Crystal record: Zr3SiAs (Cmcm)

This crystal was built from Zr3SiN (Cmcm; itself a constructed crystal) by replacing N by As.

How was it computed?
Structure relaxed by r2SCAN in our DFT code. Relaxed separately: the hybrid HSE06 (our DFT code), PBEsol (our DFT code) and the machine-learned potential PET-OMat-S.

Computing times, on virtual CPUs of a shared AMD EPYC server
Method | k-points | One run
r2SCAN (our DFT code) | 8×8×3 | 55 s on 1 CPU
r2SCAN (VASP) | 8×8×3 | not given
PBEsol (our DFT code) | 8×8×3 | 32 s on 1 CPU
r2SCAN (our DFT code, second run) | 8×8×3 | 41 s on 1 CPU
MGGAC (VASP) | 8×8×3 | not given
HSE06 (our DFT code) | 8×8×3 | 52 s on 6 CPUs
HISS (our DFT code) | 8×8×3 | 55 s on 6 CPUs
PET-OMat-S | n/a | under 1 s on 1 CPU
One run is the wall time to compute the 10-atom cell from scratch, at fixed geometry with those k-points, plus any analysis of its bands, orbitals and charges, which differs between methods.

HSE06 tends to make a metal's bands too wide and its moments too large, so a GGA is often nearer to measurement. The density of states is a broadened average over interpolated bands, and can be 20% or more from the value at the Fermi level itself.

What does the calculation predict?
Property | r2SCAN | HSE06 | PBEsol | PET-OMat-S
Formation energy (eV/atom) | −0.875 | −0.896 | −0.822 | −0.777
Volume per atom (Å³) | 20.94 | 20.69 | 20.30 | 21.06
Bulk modulus (GPa) | n/a | n/a | 123 | 109
Density of states at E_F (states/eV per atom) | 0.64 | 0.50 | 0.73 | n/a
Shear modulus (GPa) | n/a | n/a | 43 | 39
Debye temperature from elasticity (K) | n/a | n/a | 323 | 309
Highest phonon at Γ (cm⁻¹) | n/a | n/a | 348 | 339

It has no band gap in r2SCAN, and the states at the Fermi level are mainly Zr d. It has none in HSE06 or HISS either.

What is known of its stability?
At 0 K, PBEsol finds no imaginary vibration at the zone centre.

Where are the atoms?
The crystal is orthorhombic (Cmcm). Its primitive cell in POSCAR format:
Zr3SiAs
1.0
1.8669 -6.2049 0
1.8669 6.2049 0
0 0 9.0368
As Si Zr
2 2 6
Direct
0 0 0
0 0 0.5
0.2503 0.7497 0.25
0.7497 0.2503 0.75
0.905 0.095 0.25
0.095 0.905 0.75
0.6511 0.3489 0.0547
0.3489 0.6511 0.9453
0.3489 0.6511 0.5547
0.6511 0.3489 0.4453